Relaxed structures from a DFT study of these cases:
- tetrakis(dimethylamido)molybdenum adsorbed on a full inhibitor layer of (dimethylamino)trimethylsilane (bound by SiMe3(NMe2) → SiC5H14N* + ½ H2; 2.0 per nm²) on bare W(110)
- the reaction Mo(NMe2)4 → C8H23MoN4* + H* (by C-H scission; Mo(NMe2)4 = tetrakis(dimethylamido)molybdenum) at a full inhibitor layer of (dimethylamino)trimethylsilane (bound by SiMe3(NMe2) → SiC5H14N* + ½ H2; 2.0 per nm²) on bare W(110)
- the reaction Mo(NMe2)4 → Mo(NMe2)3* + NMe2* (Mo(NMe2)4 = tetrakis(dimethylamido)molybdenum) at a full inhibitor layer of (dimethylamino)trimethylsilane (bound by SiMe3(NMe2) → SiC5H14N* + ½ H2; 2.0 per nm²) on bare W(110)
- the reaction [C5H14NSi]* + Mo(NMe2)4 → NMe2* + [C5H14NSi]Mo(NMe2)3* (Mo(NMe2)4 = tetrakis(dimethylamido)molybdenum) at a full inhibitor layer of (dimethylamino)trimethylsilane (bound by SiMe3(NMe2) → SiC5H14N* + ½ H2; 2.0 per nm²) on bare W(110)
- tetrakis(dimethylamido)molybdenum adsorbed on a full inhibitor layer of (dimethylamino)trimethylsilane (bound by SiMe3(NMe2) → SiC5H14N* + ½ H2; 2.0 per nm²), less one molecule per cell, on bare W(110)
- the reaction Mo(NMe2)4 → Mo(NMe2)3* + NMe2* (Mo(NMe2)4 = tetrakis(dimethylamido)molybdenum) at a full inhibitor layer of (dimethylamino)trimethylsilane (bound by SiMe3(NMe2) → SiC5H14N* + ½ H2; 2.0 per nm²), less one molecule per cell, on bare W(110)

They can include metastable forms and reference structures, such as a clean host or a free molecule. Learned potentials proposed many of the starting structures, and made any amorphous part.

A slab (C15H42N3Si3W84), relaxed in r2SCAN+rVV10 with the first 42 atoms held:
147
Lattice="12.9382 0 0 -5.9863 11.47 0 0 0 25" pbc="T T F"
W 3.862 0.273 6
W 11.586 0.819 6
W 6.373 1.365 6
W 1.159 1.912 6
W 8.883 2.458 6
W 3.669 3.004 6
W -1.545 3.55 6
W 6.179 4.096 6
W 0.965 4.643 6
W 8.69 5.189 6
W 3.476 5.735 6
W -1.738 6.281 6
W 5.986 6.827 6
W 0.772 7.374 6
W 8.497 7.92 6
W 3.283 8.466 6
W -1.931 9.012 6
W 5.793 9.558 6
W 0.579 10.104 6
W -4.635 10.651 6
W 3.09 11.197 6
W 0 0 8.235
W 7.724 0.546 8.235
W 2.51 1.092 8.235
W 10.235 1.639 8.235
W 5.021 2.185 8.235
W -0.193 2.731 8.235
W 7.531 3.277 8.235
W 2.317 3.823 8.235
W 10.042 4.37 8.235
W 4.828 4.916 8.235
W -0.386 5.462 8.235
W 7.338 6.008 8.235
W 2.124 6.554 8.235
W -3.09 7.101 8.235
W 4.635 7.647 8.235
W -0.579 8.193 8.235
W 7.145 8.739 8.235
W 1.931 9.285 8.235
W -3.283 9.832 8.235
W 4.441 10.378 8.235
W -0.772 10.924 8.235
W 5.805 9.547 10.444
W 3.866 0.268 10.477
W 11.583 0.821 10.466
W 6.367 1.377 10.465
W 1.168 1.917 10.476
W 8.882 2.459 10.487
W 3.671 2.984 10.466
W -1.54 3.553 10.466
W 6.185 4.115 10.473
W 0.956 4.642 10.47
W 8.685 5.183 10.489
W 3.475 5.727 10.459
W -1.744 6.268 10.481
W 5.984 6.831 10.469
W 0.773 7.386 10.482
W 8.49 7.907 10.477
W 3.282 8.472 10.477
W -1.932 9.016 10.469
W 0.582 10.11 10.49
W -4.623 10.669 10.478
W 3.071 11.185 10.472
W 0.024 0.03 12.609
W 10.266 1.647 12.613
W 5.057 2.175 12.599
W 2.303 3.87 12.613
W 4.792 4.924 12.605
W 2.132 6.584 12.615
W -3.105 7.084 12.621
W 4.601 7.67 12.602
W -0.589 8.181 12.626
W 7.135 8.771 12.606
W -3.274 9.823 12.619
W 4.44 10.358 12.616
W -0.748 10.917 12.626
W 7.762 0.506 12.671
W -0.195 2.706 12.661
W 7.551 3.259 12.664
W 9.988 4.377 12.73
W -0.399 5.459 12.656
W 7.307 6.059 12.741
W 2.503 1.095 12.771
W 1.89 9.231 12.815
C 9.397 0.266 14.312
C 0.721 3.695 14.446
H 4.219 10.9 14.503
C 8.933 3.776 14.647
H 1.791 4.129 14.55
H 7.891 3.299 14.707
H 9.948 1.12 14.783
H 0.169 4.529 14.937
H 5.096 5.838 15.146
N 7.195 6.091 15.145
N 2.466 1.378 15.162
H 4.554 1.706 15.154
H 9.521 3.021 15.185
H -2.714 7.216 15.229
N 1.96 9.297 15.207
H 12.335 0.3 15.334
H 6.216 7.954 15.312
H 7.983 8.057 15.31
H 3.599 3.173 15.36
H 6.011 4.338 15.388
H 2.78 7.363 15.41
H 3.977 8.662 15.418
H -0.155 9.454 15.406
H 5.898 0.233 15.54
H 0.491 7.817 15.529
H -4.305 10.899 15.479
H -2.546 11.016 15.542
C 3.661 2.121 15.636
C 5.979 5.4 15.637
Si 0.956 2.278 15.662
C 7.133 7.474 15.671
Si 2.308 11.028 15.662
C 2.51 0.048 15.822
Si 8.684 5.246 15.752
C 2.983 8.376 15.768
C 0.668 8.862 15.803
C -2.871 6.474 16.021
C -0.41 1.076 16.08
H 6.918 1.523 16.144
H -1.928 5.926 16.113
C 6.744 0.444 16.19
H 11.604 1.649 16.2
H 3.777 2.024 16.724
H 5.87 5.522 16.723
H 7.125 7.478 16.772
H 2.476 0.153 16.917
H 2.958 8.385 16.865
H 0.697 8.944 16.899
H -0.191 0.597 17.041
H -3.046 7.014 16.958
H 4.361 10.586 17.061
H 6.491 0.176 17.221
C 3.37 11.015 17.217
C 1.315 3.097 17.323
H 2.039 3.911 17.252
H 9.494 0.582 17.541
H 7.583 3.796 17.499
C 8.319 4.603 17.489
H 0.379 3.526 17.697
H 9.249 4.202 17.906
H 2.888 10.482 18.042
H 1.667 2.391 18.079
H 7.976 5.385 18.173

A slab (C23H66MoN7Si3W84, net moment 1 μB), relaxed in r2SCAN+rVV10 with the first 42 atoms held:
184
Lattice="12.9382 0 0 -5.9863 11.47 0 0 0 30" pbc="T T F"
W 3.862 0.273 6
W 11.586 0.819 6
W 6.373 1.365 6
W 1.159 1.912 6
W 8.883 2.458 6
W 3.669 3.004 6
W -1.545 3.55 6
W 6.179 4.096 6
W 0.965 4.643 6
W 8.69 5.189 6
W 3.476 5.735 6
W -1.738 6.281 6
W 5.986 6.827 6
W 0.772 7.374 6
W 8.497 7.92 6
W 3.283 8.466 6
W -1.931 9.012 6
W 5.793 9.558 6
W 0.579 10.104 6
W -4.635 10.651 6
W 3.09 11.197 6
W 0 0 8.235
W 7.724 0.546 8.235
W 2.51 1.092 8.235
W 10.235 1.639 8.235
W 5.021 2.185 8.235
W -0.193 2.731 8.235
W 7.531 3.277 8.235
W 2.317 3.823 8.235
W 10.042 4.37 8.235
W 4.828 4.916 8.235
W -0.386 5.462 8.235
W 7.338 6.008 8.235
W 2.124 6.554 8.235
W -3.09 7.101 8.235
W 4.635 7.647 8.235
W -0.579 8.193 8.235
W 7.145 8.739 8.235
W 1.931 9.285 8.235
W -3.283 9.832 8.235
W 4.441 10.378 8.235
W -0.772 10.924 8.235
W 5.807 9.548 10.446
W 3.869 0.268 10.475
W 11.587 0.824 10.468
W 6.37 1.379 10.467
W 1.168 1.916 10.475
W 8.882 2.459 10.485
W 3.668 2.986 10.469
W -1.543 3.551 10.462
W 6.182 4.115 10.473
W 0.955 4.638 10.475
W 8.681 5.184 10.485
W 3.471 5.726 10.463
W -1.747 6.263 10.482
W 5.981 6.831 10.47
W 0.775 7.386 10.482
W 8.49 7.905 10.477
W 3.282 8.472 10.476
W -1.93 9.014 10.469
W 0.585 10.111 10.486
W -4.62 10.668 10.477
W 3.074 11.188 10.473
W 0.034 0.03 12.608
W 10.278 1.656 12.612
W 5.064 2.179 12.603
W 2.293 3.855 12.629
W 4.779 4.927 12.604
W -0.424 5.451 12.65
W 2.132 6.588 12.631
W -3.121 7.079 12.624
W 4.597 7.677 12.604
W -0.585 8.202 12.635
W 7.133 8.772 12.606
W -3.267 9.816 12.615
W 4.445 10.364 12.616
W -0.734 10.913 12.621
W 7.771 0.514 12.674
W -0.181 2.711 12.68
W 7.55 3.263 12.659
W 9.991 4.381 12.724
W 7.291 6.057 12.741
W 2.522 1.078 12.762
W 1.907 9.26 12.809
H 0.43 6.735 13.745
C 9.432 0.292 14.309
C 0.772 3.571 14.527
H 4.248 10.921 14.501
C 8.934 3.781 14.643
H 1.818 4.055 14.604
H 7.893 3.307 14.703
H 9.994 1.146 14.772
H 0.194 4.372 15.027
N 2.55 1.278 15.149
H 4.625 1.675 15.075
N 7.167 6.07 15.144
H -2.823 7.315 15.132
H 9.521 3.031 15.188
H 5.075 5.769 15.188
N 1.978 9.34 15.188
H 12.426 0.162 15.288
H 6.127 7.895 15.348
H 7.888 8.062 15.309
H 3.629 3.104 15.366
H 6.03 4.284 15.36
H 2.783 7.399 15.408
H 3.99 8.69 15.412
H -0.133 9.523 15.422
H -4.167 10.777 15.444
H -2.408 10.932 15.474
H 5.925 0.263 15.607
C 3.735 2.045 15.603
C 5.981 5.337 15.643
H 0.501 7.881 15.578
Si 1.039 2.138 15.703
Si 8.688 5.269 15.72
C 7.067 7.445 15.683
Si 2.342 11.063 15.655
C 2.992 8.415 15.76
C 0.694 8.93 15.813
C -3.344 11.409 15.781
H -1.935 6.042 15.943
C -2.903 6.548 15.915
C -0.315 0.905 16.069
H 6.968 1.586 16.085
C 6.801 0.511 16.2
H 11.695 1.463 16.224
H 3.898 1.917 16.681
H 5.898 5.422 16.734
H 7.084 7.44 16.784
H 2.627 0.022 16.879
H -3.048 7.074 16.867
H 2.945 8.433 16.854
H 0.758 9.023 16.905
H -0.086 0.379 17.002
H 4.374 10.583 17.085
C 3.383 11.018 17.225
H 6.602 0.3 17.257
H 0.948 5.888 17.294
C 1.417 2.864 17.4
H 2.17 3.654 17.376
H 7.686 3.833 17.538
C 8.399 4.659 17.485
H 9.505 0.577 17.576
H -0.68 6.617 17.656
H 0.504 3.315 17.798
H 4.393 6.979 17.787
H 9.354 4.293 17.876
H 3.024 5.859 17.88
H -1.292 8.54 18.043
H 2.87 10.467 18.02
H 1.744 2.106 18.119
C 0.289 6.311 18.058
H 8.059 5.448 18.163
H -0.89 10.259 18.153
C 3.695 6.479 18.473
C -1.094 9.352 18.74
H 4.291 5.822 19.125
N 2.951 7.449 19.244
H -1.087 4.076 19.337
N 0.269 5.666 19.312
H 4.459 8.922 19.259
H -2.007 9.542 19.323
H -1.826 5.657 19.625
N 0.009 9.024 19.62
C -0.933 5.047 19.823
Mo 1.065 7.373 19.755
C 3.818 8.367 19.957
H 0.667 11.007 19.957
H 3.233 9.099 20.521
C 0.317 10.126 20.514
H 4.467 7.838 20.67
H -0.85 4.881 20.898
H -0.57 10.432 21.088
H 1.09 9.84 21.23
H 2.574 5.707 21.652
N 0.952 7.039 21.726
H -0.793 8.137 22.114
H 1.095 5.006 22.333
C 1.701 5.923 22.271
C -0.209 7.324 22.544
H -0.869 6.448 22.651
H 2.051 6.154 23.287
H 0.098 7.617 23.557

A slab (C23H66MoN7Si3W84), relaxed in r2SCAN+rVV10 with the first 42 atoms held:
184
Lattice="12.9382 0 0 -5.9863 11.47 0 0 0 30" pbc="T T F"
W 3.862 0.273 6
W 11.586 0.819 6
W 6.373 1.365 6
W 1.159 1.912 6
W 8.883 2.458 6
W 3.669 3.004 6
W -1.545 3.55 6
W 6.179 4.096 6
W 0.965 4.643 6
W 8.69 5.189 6
W 3.476 5.735 6
W -1.738 6.281 6
W 5.986 6.827 6
W 0.772 7.374 6
W 8.497 7.92 6
W 3.283 8.466 6
W -1.931 9.012 6
W 5.793 9.558 6
W 0.579 10.104 6
W -4.635 10.651 6
W 3.09 11.197 6
W 0 0 8.235
W 7.724 0.546 8.235
W 2.51 1.092 8.235
W 10.235 1.639 8.235
W 5.021 2.185 8.235
W -0.193 2.731 8.235
W 7.531 3.277 8.235
W 2.317 3.823 8.235
W 10.042 4.37 8.235
W 4.828 4.916 8.235
W -0.386 5.462 8.235
W 7.338 6.008 8.235
W 2.124 6.554 8.235
W -3.09 7.101 8.235
W 4.635 7.647 8.235
W -0.579 8.193 8.235
W 7.145 8.739 8.235
W 1.931 9.285 8.235
W -3.283 9.832 8.235
W 4.441 10.378 8.235
W -0.772 10.924 8.235
W 3.869 0.274 10.468
W 11.595 0.823 10.474
W 6.377 1.379 10.471
W 1.167 1.918 10.479
W 8.884 2.461 10.487
W 3.669 2.987 10.478
W -1.539 3.551 10.451
W 6.184 4.111 10.476
W 0.975 4.655 10.5
W 8.681 5.185 10.483
W 3.471 5.718 10.469
W -1.751 6.268 10.469
W 5.974 6.825 10.467
W 0.775 7.375 10.466
W 8.484 7.905 10.472
W 3.269 8.444 10.483
W -1.938 9.017 10.46
W 5.793 9.55 10.453
W 0.587 10.118 10.475
W -4.627 10.667 10.472
W 3.087 11.199 10.475
W 0.033 0.013 12.612
W 10.312 1.666 12.598
W 5.091 2.173 12.616
W 2.301 3.831 12.642
W 4.791 4.908 12.613
W -0.466 5.503 12.586
W -3.129 7.103 12.617
W 4.572 7.648 12.599
W -0.613 8.22 12.593
W 7.121 8.764 12.606
W 1.883 9.25 12.629
W -3.281 9.809 12.612
W -0.714 10.911 12.608
W 7.796 0.518 12.733
W 2.565 1.048 12.721
W -0.16 2.71 12.713
W 7.57 3.259 12.662
W 9.996 4.396 12.725
W 7.3 6.061 12.722
W 4.404 10.347 12.656
W 2.086 6.567 12.897
C 9.457 0.409 14.396
H 10.251 1.246 14.548
C 0.888 3.245 14.636
H 4.161 10.959 14.568
H 7.925 3.342 14.698
H 1.913 3.739 14.707
C 8.952 3.847 14.656
H -0.329 5.821 14.856
N 1.729 6.443 14.888
H 4.764 1.582 15.045
H 5.111 5.561 14.985
H 6.881 11.068 15.017
N 2.729 1.048 15.118
N 7.149 6.064 15.134
H 9.569 3.102 15.165
H 0.276 3.97 15.179
H -2.67 7.233 15.184
H -3.785 10.465 15.244
H 6.018 7.837 15.276
H 7.771 8.081 15.31
H 3.678 2.934 15.402
H 6.157 4.2 15.401
C 0.397 6.421 15.443
H -2.053 10.801 15.355
H -0.059 7.426 15.491
H 2.017 8.717 15.468
C 3.855 1.876 15.593
C 5.991 5.262 15.575
H 3.679 6.694 15.588
Si 1.167 1.745 15.68
C 6.962 7.433 15.658
H 4.232 9.22 15.705
C -3.043 11.158 15.655
C -0.062 0.346 15.828
Si 8.668 5.31 15.752
H 0.853 10.016 15.763
H 6.274 0.538 15.869
H 11.87 0.754 15.896
C 2.736 6.26 15.913
C -2.953 6.603 16.036
Si 8.739 0.485 16.128
H 6.931 2.135 16.119
H 2.914 5.194 16.14
C 1.633 9.414 16.223
C 7.017 1.095 16.436
H 0.385 5.972 16.447
H -2.049 6.079 16.361
H 5.765 5.435 16.638
H 4.038 1.716 16.666
C 4.018 9.529 16.738
H 10.434 2.195 16.798
H 6.936 7.435 16.761
N 2.712 10.241 16.799
H -3.112 11.153 16.754
H -5.837 11.264 16.754
H 2.444 6.747 16.854
H -3.267 7.259 16.856
H 1.18 8.769 17.011
H 4.816 10.182 17.09
C 9.866 1.417 17.312
H 3.979 8.627 17.361
H 6.792 1.033 17.507
C 1.386 2.314 17.473
C 8.314 4.732 17.523
H -0.66 10.33 17.536
H 2.059 3.17 17.56
H 7.618 3.893 17.579
H 10.584 0.772 17.822
H 0.408 2.626 17.856
H 9.255 4.412 17.982
H 1.752 1.521 18.133
H 9.257 1.91 18.07
H 7.917 5.542 18.144
H 0.374 7.41 18.235
H 4.584 0.038 18.62
C -0.89 10.536 18.581
Mo 2.025 9.848 18.802
H 1.305 6.088 18.95
H -1.599 9.776 18.941
C 0.897 7.091 19.138
N 0.324 10.565 19.382
N 1.944 8.03 19.512
H 4.782 9.401 19.717
H 5.359 11.08 19.774
H 0.147 7.001 19.937
N 3.261 10.839 19.909
H 8.067 1.085 20.192
H 9.816 1.389 20.2
C 4.613 10.378 20.173
C 9.031 0.682 20.499
H 3.031 6.652 20.677
C 2.537 7.628 20.776
C 0.001 10.789 20.784
H 5.512 0.3 20.927
H 3.277 8.352 21.107
H -0.701 10.029 21.154
H 4.799 10.288 21.253
H 0.902 10.75 21.394
H 9.053 0.617 21.596
H 1.776 7.528 21.564

A slab (C23H66MoN7Si3W84), relaxed in r2SCAN+rVV10 with the first 42 atoms held:
184
Lattice="12.9382 0 0 -5.9863 11.47 0 0 0 30" pbc="T T F"
W 3.862 0.273 6
W 11.586 0.819 6
W 6.373 1.365 6
W 1.159 1.912 6
W 8.883 2.458 6
W 3.669 3.004 6
W -1.545 3.55 6
W 6.179 4.096 6
W 0.965 4.643 6
W 8.69 5.189 6
W 3.476 5.735 6
W -1.738 6.281 6
W 5.986 6.827 6
W 0.772 7.374 6
W 8.497 7.92 6
W 3.283 8.466 6
W -1.931 9.012 6
W 5.793 9.558 6
W 0.579 10.104 6
W -4.635 10.651 6
W 3.09 11.197 6
W 0 0 8.235
W 7.724 0.546 8.235
W 2.51 1.092 8.235
W 10.235 1.639 8.235
W 5.021 2.185 8.235
W -0.193 2.731 8.235
W 7.531 3.277 8.235
W 2.317 3.823 8.235
W 10.042 4.37 8.235
W 4.828 4.916 8.235
W -0.386 5.462 8.235
W 7.338 6.008 8.235
W 2.124 6.554 8.235
W -3.09 7.101 8.235
W 4.635 7.647 8.235
W -0.579 8.193 8.235
W 7.145 8.739 8.235
W 1.931 9.285 8.235
W -3.283 9.832 8.235
W 4.441 10.378 8.235
W -0.772 10.924 8.235
W -1.544 3.547 10.45
W 3.871 0.273 10.468
W 11.593 0.822 10.473
W 6.377 1.378 10.474
W 1.165 1.917 10.475
W 8.882 2.462 10.49
W 3.67 2.985 10.474
W 6.183 4.113 10.479
W 0.972 4.654 10.492
W 8.681 5.184 10.487
W 3.468 5.72 10.47
W -1.75 6.266 10.474
W 5.975 6.826 10.468
W 0.775 7.371 10.465
W 8.485 7.908 10.468
W 3.27 8.443 10.483
W -1.934 9.017 10.46
W 5.793 9.55 10.453
W 0.588 10.116 10.478
W -4.626 10.668 10.47
W 3.086 11.2 10.475
W 0.032 0.02 12.609
W 10.309 1.668 12.601
W 5.088 2.173 12.618
W 2.307 3.828 12.627
W 4.796 4.911 12.607
W -0.459 5.493 12.577
W -3.115 7.108 12.609
W 4.575 7.647 12.599
W -0.602 8.209 12.61
W 7.124 8.77 12.601
W 1.883 9.243 12.627
W -3.273 9.81 12.61
W -0.711 10.909 12.612
W 7.799 0.52 12.734
W 2.562 1.05 12.721
W -0.166 2.714 12.707
W 7.556 3.269 12.673
W 9.987 4.398 12.737
W 7.307 6.074 12.722
W 4.4 10.344 12.656
W 2.078 6.561 12.908
C 9.47 0.402 14.391
H 10.281 1.227 14.538
C 0.874 3.28 14.616
H 4.149 10.927 14.56
H 7.818 3.431 14.711
H 1.932 3.698 14.667
C 8.876 3.872 14.665
N 1.765 6.411 14.905
H 6.809 11.108 14.988
N 2.697 1.064 15.12
H 4.741 1.557 15.078
H 5.161 6.227 15.128
N 7.244 6.255 15.145
H 9.455 3.095 15.167
H 0.318 4.049 15.163
H 0.068 7.648 15.187
H 6.412 8.191 15.152
H -3.839 10.487 15.245
H 3.429 5.22 15.34
H -2.506 7.084 15.328
H 8.187 8.151 15.261
H 3.677 2.931 15.421
H 5.891 4.631 15.373
H -0.251 5.934 15.383
H -2.104 10.808 15.38
C 3.831 1.871 15.612
C 5.972 5.692 15.632
C 0.503 6.713 15.563
C 7.271 7.662 15.594
H 2.61 8.657 15.577
Si 1.129 1.772 15.663
H 1.219 9.742 15.698
C -3.096 11.174 15.661
H 6.336 0.297 15.76
C -0.095 0.369 15.815
Si 8.65 5.325 15.788
H 11.841 0.772 15.94
C 2.686 5.822 15.858
H 6.811 1.955 16.046
Si 8.771 0.505 16.123
H 4.75 9.655 16.088
C -2.872 6.479 16.164
C 2.039 9.297 16.263
C 6.983 0.927 16.372
H 3.227 6.594 16.433
H -2.033 5.872 16.519
H 2.162 5.18 16.579
H 3.993 1.704 16.687
H 10.43 2.295 16.719
H 5.862 5.817 16.72
H 0.622 6.79 16.656
H 7.19 7.731 16.692
H -5.831 11.263 16.716
H -3.177 11.18 16.76
H -0.597 9.059 16.865
N 2.895 10.308 16.904
H -3.167 7.144 16.983
H 1.64 8.605 17.044
C 4.27 9.769 17.067
C 9.821 1.573 17.266
H 6.678 0.844 17.422
C 1.33 2.322 17.465
H 7.426 3.942 17.535
C 8.167 4.745 17.529
H 4.216 8.79 17.548
H 2.043 3.139 17.586
H 4.867 10.436 17.687
H 0.359 2.679 17.826
H -2.004 9.568 17.789
H 10.502 0.982 17.881
H 9.171 2.135 17.936
C -0.998 9.14 17.874
H 9.065 4.38 18.037
H 1.636 1.502 18.123
H 7.776 5.571 18.132
H 2.61 7.129 18.308
H -1.109 8.129 18.29
N -0.169 9.992 18.718
Mo 1.769 10.085 18.717
C 2.506 7.196 19.388
H 6.653 1.329 19.514
H 1.66 6.563 19.692
H -1.759 10.963 19.703
N 8.308 0.08 19.849
H 8.176 2.197 19.793
H 3.411 6.769 19.842
N 2.329 8.575 19.81
C -0.889 10.334 19.937
C 7.584 1.317 20.079
H 10.213 0.916 20.233
H -1.261 9.435 20.449
H 4.125 10.617 20.39
C 9.578 0.083 20.562
H -0.249 10.881 20.63
H 7.342 1.424 21.146
C 2.2 8.624 21.263
H 9.422 0.198 21.644
H 1.371 7.991 21.61
H 2.018 9.642 21.604
H 3.114 8.253 21.746

A slab (C15H42N3Si3W84), relaxed in r2SCAN+rVV10 with the first 42 atoms held:
147
Lattice="12.9382 0 0 -5.9863 11.47 0 0 0 25" pbc="T T F"
W 3.862 0.273 6
W 11.586 0.819 6
W 6.373 1.365 6
W 1.159 1.912 6
W 8.883 2.458 6
W 3.669 3.004 6
W -1.545 3.55 6
W 6.179 4.096 6
W 0.965 4.643 6
W 8.69 5.189 6
W 3.476 5.735 6
W -1.738 6.281 6
W 5.986 6.827 6
W 0.772 7.374 6
W 8.497 7.92 6
W 3.283 8.466 6
W -1.931 9.012 6
W 5.793 9.558 6
W 0.579 10.104 6
W -4.635 10.651 6
W 3.09 11.197 6
W 0 0 8.235
W 7.724 0.546 8.235
W 2.51 1.092 8.235
W 10.235 1.639 8.235
W 5.021 2.185 8.235
W -0.193 2.731 8.235
W 7.531 3.277 8.235
W 2.317 3.823 8.235
W 10.042 4.37 8.235
W 4.828 4.916 8.235
W -0.386 5.462 8.235
W 7.338 6.008 8.235
W 2.124 6.554 8.235
W -3.09 7.101 8.235
W 4.635 7.647 8.235
W -0.579 8.193 8.235
W 7.145 8.739 8.235
W 1.931 9.285 8.235
W -3.283 9.832 8.235
W 4.441 10.378 8.235
W -0.772 10.924 8.235
W 5.806 9.547 10.444
W 3.865 0.269 10.478
W 11.582 0.821 10.467
W 6.367 1.377 10.466
W 1.168 1.917 10.476
W 8.882 2.459 10.488
W 3.671 2.984 10.465
W -1.54 3.555 10.468
W 6.186 4.115 10.472
W 0.956 4.643 10.468
W 8.686 5.183 10.49
W 3.475 5.727 10.459
W -1.744 6.268 10.481
W 5.985 6.831 10.469
W 0.773 7.386 10.483
W 8.49 7.907 10.476
W 3.282 8.471 10.476
W -1.932 9.017 10.469
W 0.581 10.11 10.489
W -4.622 10.669 10.479
W 3.07 11.184 10.472
W 0.024 0.029 12.609
W 10.264 1.647 12.613
W 5.056 2.176 12.599
W 2.304 3.87 12.609
W 4.793 4.925 12.604
W 2.135 6.588 12.615
W -3.102 7.083 12.621
W 4.602 7.67 12.603
W -0.588 8.181 12.626
W 7.135 8.771 12.606
W -3.275 9.825 12.619
W 4.44 10.357 12.616
W -0.751 10.917 12.629
W 7.76 0.504 12.669
W -0.197 2.705 12.659
W 7.55 3.258 12.663
W 9.986 4.377 12.733
W -0.397 5.455 12.659
W 7.309 6.059 12.742
W 2.499 1.098 12.777
W 1.889 9.23 12.818
C 9.392 0.263 14.309
C 0.708 3.732 14.426
H 1.783 4.161 14.534
H 4.212 10.895 14.502
C 8.929 3.769 14.648
H 7.883 3.301 14.705
H 9.947 1.117 14.778
H 0.158 4.572 14.913
N 7.201 6.094 15.147
N 2.441 1.402 15.168
H 4.533 1.689 15.184
H 9.51 3.01 15.188
H 5.101 5.858 15.153
H -2.691 7.194 15.231
N 1.962 9.295 15.208
H 6.239 7.966 15.305
H 8.007 8.051 15.32
H 12.296 0.358 15.36
H 3.605 3.178 15.352
H 6.003 4.35 15.385
H 2.795 7.366 15.404
H 3.984 8.673 15.419
H -0.155 9.437 15.407
H 5.887 0.22 15.521
H 0.505 7.806 15.535
H -4.356 10.934 15.49
C 3.643 2.13 15.647
C 5.981 5.411 15.64
H -2.596 11.03 15.568
Si 0.937 2.322 15.655
C 7.149 7.477 15.673
Si 2.301 11.029 15.66
C 2.463 0.074 15.837
Si 8.685 5.24 15.753
C 2.992 8.38 15.767
C 0.674 8.853 15.806
C -2.863 6.459 16.026
C -0.443 1.143 16.094
H 6.896 1.519 16.122
H -1.926 5.902 16.128
C 6.729 0.439 16.174
H 11.578 1.73 16.201
H 3.741 2.051 16.738
H 5.877 5.529 16.726
H 7.129 7.481 16.773
H 2.421 0.186 16.93
H 2.965 8.385 16.863
H 0.703 8.939 16.902
H -3.04 7.005 16.96
H -0.231 0.681 17.065
H 4.351 10.605 17.069
H 6.472 0.176 17.206
H 2.042 3.967 17.218
C 3.355 11.027 17.219
C 1.305 3.166 17.302
H 9.47 0.596 17.54
H 7.574 3.794 17.497
C 8.315 4.597 17.489
H 0.374 3.616 17.663
H 9.241 4.19 17.908
H 2.873 10.494 18.044
H 1.643 2.469 18.073
H 7.975 5.38 18.172
